Relaxed structures from a DFT study of the reaction SiH4(g) → SiH3* + H* (dissociative adsorption) at the two atoms of one dimer (bare Si and bare Si) on clean Si0.25Ge0.75(001)-2×1, strained to the lattice of Si (−3.0%)

They can include metastable forms and reference structures, such as a clean host or a free molecule. Learned potentials proposed many of the starting structures, and made any amorphous part.

A slab (Ge83H36Si30), relaxed in r2SCAN+rVV10 with the first 64 atoms held:
149
Lattice="15.3748 0 0 0 15.3748 0 0 0 25" pbc="T T F"
H 1.922 0.773 6
H 5.766 0.773 6
H 9.609 0.773 6
H 13.453 0.773 6
H 1.922 3.07 6
H 5.766 3.07 6
H 9.609 3.07 6
H 13.453 3.07 6
H 1.922 4.617 6
H 9.609 4.617 6
H 13.453 4.617 6
H 5.766 4.654 6.033
H 1.922 6.914 6
H 5.766 6.877 6.033
H 9.609 6.914 6
H 13.453 6.914 6
H 1.922 8.461 6
H 5.766 8.461 6
H 9.609 8.461 6
H 13.453 8.498 6.033
H 13.453 10.72 6.033
H 1.922 10.758 6
H 5.766 10.758 6
H 9.609 10.758 6
H 1.922 12.342 6.033
H 5.766 12.342 6.033
H 9.609 12.305 6
H 13.453 12.305 6
H 1.922 14.564 6.033
H 5.766 14.564 6.033
H 9.609 14.601 6
H 13.453 14.601 6
Ge 1.922 1.922 7.026
Ge 5.766 1.922 7.026
Ge 9.609 1.922 7.026
Ge 13.453 1.922 7.026
Ge 1.922 5.766 7.026
Si 5.766 5.766 7.026
Ge 9.609 5.766 7.026
Ge 13.453 5.766 7.026
Ge 1.922 9.609 7.026
Ge 5.766 9.609 7.026
Ge 9.609 9.609 7.026
Si 13.453 9.609 7.026
Si 1.922 13.453 7.026
Si 5.766 13.453 7.026
Ge 9.609 13.453 7.026
Ge 13.453 13.453 7.026
Ge 0 1.922 8.456
Ge 3.844 1.922 8.456
Si 7.687 1.922 8.456
Ge 11.531 1.922 8.456
Ge 0 5.766 8.456
Si 3.844 5.766 8.456
Ge 7.687 5.766 8.456
Ge 11.531 5.766 8.456
Ge 0 9.609 8.456
Ge 3.844 9.609 8.456
Ge 7.687 9.609 8.456
Si 11.531 9.609 8.456
Ge 0 13.453 8.456
Ge 3.844 13.453 8.456
Si 7.687 13.453 8.456
Ge 11.531 13.453 8.456
Si 7.664 0.002 9.795
Si 11.558 11.507 9.814
Ge 3.866 0.001 9.908
Ge 11.608 0 9.913
Si 15.352 0.003 9.869
Ge 7.612 3.818 9.879
Ge 11.534 3.84 9.903
Ge 15.295 3.847 9.901
Ge 3.859 3.878 9.871
Ge 0.028 7.686 9.908
Ge 3.876 7.658 9.886
Ge 7.687 7.684 9.899
Ge 11.599 7.709 9.871
Ge 3.833 11.529 9.901
Si 15.356 11.529 9.864
Ge 7.65 11.559 9.879
Ge 1.892 3.869 11.239
Si 1.874 11.507 11.208
Ge 9.653 11.522 11.208
Ge 9.573 15.329 11.189
Si 1.889 15.363 11.187
Ge 9.561 3.819 11.255
Si 1.961 7.723 11.256
Ge 9.656 7.703 11.264
Ge 13.431 11.534 11.298
Ge 5.833 0.002 11.357
Si 13.522 0.024 11.359
Ge 13.407 3.813 11.44
Ge 5.729 3.858 11.426
Ge 5.79 7.684 11.4
Ge 13.494 7.679 11.396
Ge 5.744 11.548 11.403
Ge 1.908 1.885 12.595
Si 1.927 9.631 12.571
Si 9.63 9.629 12.607
Ge 1.927 13.444 12.576
Si 9.582 13.436 12.586
Ge 9.566 1.863 12.657
Ge 9.631 5.747 12.674
Ge 1.921 5.817 12.671
Si 13.444 1.866 12.823
Ge 13.442 9.634 12.833
Ge 13.45 13.477 12.787
Ge 5.731 1.911 12.883
Ge 5.797 5.789 12.923
Ge 13.484 5.762 12.908
Ge 5.783 9.613 12.873
Ge 5.787 13.475 12.893
Ge 0.107 9.683 14.15
Ge 11.419 13.624 14.136
Si 3.716 1.789 14.168
Ge 11.479 1.783 14.192
Ge 0.021 2.027 14.19
Ge 3.73 9.526 14.175
Ge 11.429 9.48 14.2
Ge 7.84 9.741 14.178
Ge 0.058 13.278 14.205
Si 7.826 13.354 14.15
Si 3.757 13.649 14.162
Ge 7.71 2.025 14.32
Si 0.08 5.619 14.251
Ge 7.812 5.685 14.302
Ge 3.789 5.925 14.305
Ge 11.49 5.944 14.296
Si 0.942 7.628 14.928
Ge 2.86 3.828 15.027
Ge 2.872 11.622 14.994
Ge 10.515 11.566 14.996
Ge 0.971 15.35 15.025
Si 8.683 15.362 14.959
Ge 10.603 3.852 15.072
Si 8.69 7.73 15.144
Si 8.223 11.592 15.71
Ge 3.349 0.023 15.814
Si 10.985 7.745 15.83
Ge 0.493 3.83 15.855
Ge 3.173 7.764 15.874
Ge 0.527 11.472 15.869
Ge 10.959 15.367 15.862
Ge 8.246 3.849 15.952
H 5.958 8.99 16.643
H 8.068 7.828 16.874
H 6.036 6.533 16.974
Si 6.587 7.852 17.337
H 6.672 8.051 18.801

A slab (Ge83H36Si30), relaxed in r2SCAN+rVV10 with the first 64 atoms held:
149
Lattice="15.3748 0 0 0 15.3748 0 0 0 25" pbc="T T F"
H 1.922 0.773 6
H 5.766 0.773 6
H 9.609 0.773 6
H 13.453 0.773 6
H 1.922 3.07 6
H 5.766 3.07 6
H 9.609 3.07 6
H 13.453 3.07 6
H 1.922 4.617 6
H 9.609 4.617 6
H 13.453 4.617 6
H 5.766 4.654 6.033
H 1.922 6.914 6
H 5.766 6.877 6.033
H 9.609 6.914 6
H 13.453 6.914 6
H 1.922 8.461 6
H 5.766 8.461 6
H 9.609 8.461 6
H 13.453 8.498 6.033
H 13.453 10.72 6.033
H 1.922 10.758 6
H 5.766 10.758 6
H 9.609 10.758 6
H 1.922 12.342 6.033
H 5.766 12.342 6.033
H 9.609 12.305 6
H 13.453 12.305 6
H 1.922 14.564 6.033
H 5.766 14.564 6.033
H 9.609 14.601 6
H 13.453 14.601 6
Ge 1.922 1.922 7.026
Ge 5.766 1.922 7.026
Ge 9.609 1.922 7.026
Ge 13.453 1.922 7.026
Ge 1.922 5.766 7.026
Si 5.766 5.766 7.026
Ge 9.609 5.766 7.026
Ge 13.453 5.766 7.026
Ge 1.922 9.609 7.026
Ge 5.766 9.609 7.026
Ge 9.609 9.609 7.026
Si 13.453 9.609 7.026
Si 1.922 13.453 7.026
Si 5.766 13.453 7.026
Ge 9.609 13.453 7.026
Ge 13.453 13.453 7.026
Ge 0 1.922 8.456
Ge 3.844 1.922 8.456
Si 7.687 1.922 8.456
Ge 11.531 1.922 8.456
Ge 0 5.766 8.456
Si 3.844 5.766 8.456
Ge 7.687 5.766 8.456
Ge 11.531 5.766 8.456
Ge 0 9.609 8.456
Ge 3.844 9.609 8.456
Ge 7.687 9.609 8.456
Si 11.531 9.609 8.456
Ge 0 13.453 8.456
Ge 3.844 13.453 8.456
Si 7.687 13.453 8.456
Ge 11.531 13.453 8.456
Si 7.663 0.002 9.795
Si 11.556 11.507 9.815
Ge 3.866 0 9.908
Ge 11.61 0 9.912
Si 15.354 0.002 9.868
Ge 7.609 3.817 9.876
Ge 11.533 3.842 9.904
Ge 15.295 3.847 9.901
Ge 3.857 3.878 9.87
Ge 0.029 7.686 9.909
Ge 3.878 7.657 9.886
Ge 7.689 7.684 9.9
Ge 11.598 7.709 9.874
Ge 3.832 11.529 9.901
Si 15.355 11.53 9.863
Ge 7.648 11.56 9.877
Ge 1.892 3.869 11.238
Si 1.873 11.508 11.208
Ge 9.649 11.523 11.206
Ge 9.574 15.33 11.185
Si 1.889 15.362 11.187
Ge 9.555 3.822 11.252
Si 1.963 7.722 11.256
Ge 9.656 7.708 11.273
Ge 13.431 11.533 11.299
Ge 5.833 0 11.356
Si 13.524 0.024 11.358
Ge 13.409 3.814 11.441
Ge 5.727 3.853 11.423
Ge 5.793 7.684 11.401
Ge 13.495 7.679 11.399
Ge 5.743 11.55 11.402
Ge 1.91 1.884 12.594
Si 1.931 9.632 12.569
Si 9.622 9.636 12.618
Ge 1.927 13.444 12.577
Si 9.583 13.437 12.583
Ge 9.568 1.866 12.651
Ge 9.635 5.747 12.685
Ge 1.93 5.816 12.671
Si 13.45 1.866 12.822
Ge 13.451 9.634 12.836
Ge 13.454 13.476 12.787
Ge 5.731 1.908 12.881
Ge 5.797 5.783 12.919
Ge 13.5 5.762 12.912
Ge 5.783 9.614 12.87
Ge 5.787 13.474 12.894
Si 7.828 13.345 14.149
Ge 11.42 13.626 14.133
Si 3.716 1.793 14.167
Ge 11.483 1.781 14.183
Ge 0.026 2.027 14.19
Ge 3.734 9.534 14.173
Ge 11.433 9.499 14.2
Ge 0.115 9.679 14.152
Ge 7.819 9.744 14.205
Ge 0.059 13.276 14.208
Si 3.757 13.654 14.163
Ge 7.714 2.013 14.313
Si 0.094 5.622 14.256
Ge 7.789 5.66 14.328
Ge 3.797 5.932 14.308
Ge 11.506 5.928 14.302
Si 0.966 7.629 14.928
Ge 2.868 3.836 15.028
Si 8.738 7.71 15.003
Ge 2.873 11.627 14.995
Ge 10.513 11.576 15.009
Ge 0.972 15.349 15.026
Si 8.686 15.352 14.952
Ge 10.61 3.842 15.078
Si 8.219 11.599 15.73
Ge 3.351 0.029 15.814
Si 10.947 7.744 15.789
Ge 0.5 3.829 15.857
Ge 3.201 7.773 15.88
Ge 0.528 11.471 15.872
Ge 10.961 15.368 15.859
Ge 8.251 3.822 15.965
H 6.236 8.466 16.848
H 5.833 6.074 16.979
Si 6.425 7.244 17.67
H 7.886 7.008 17.834
H 5.797 7.433 18.999
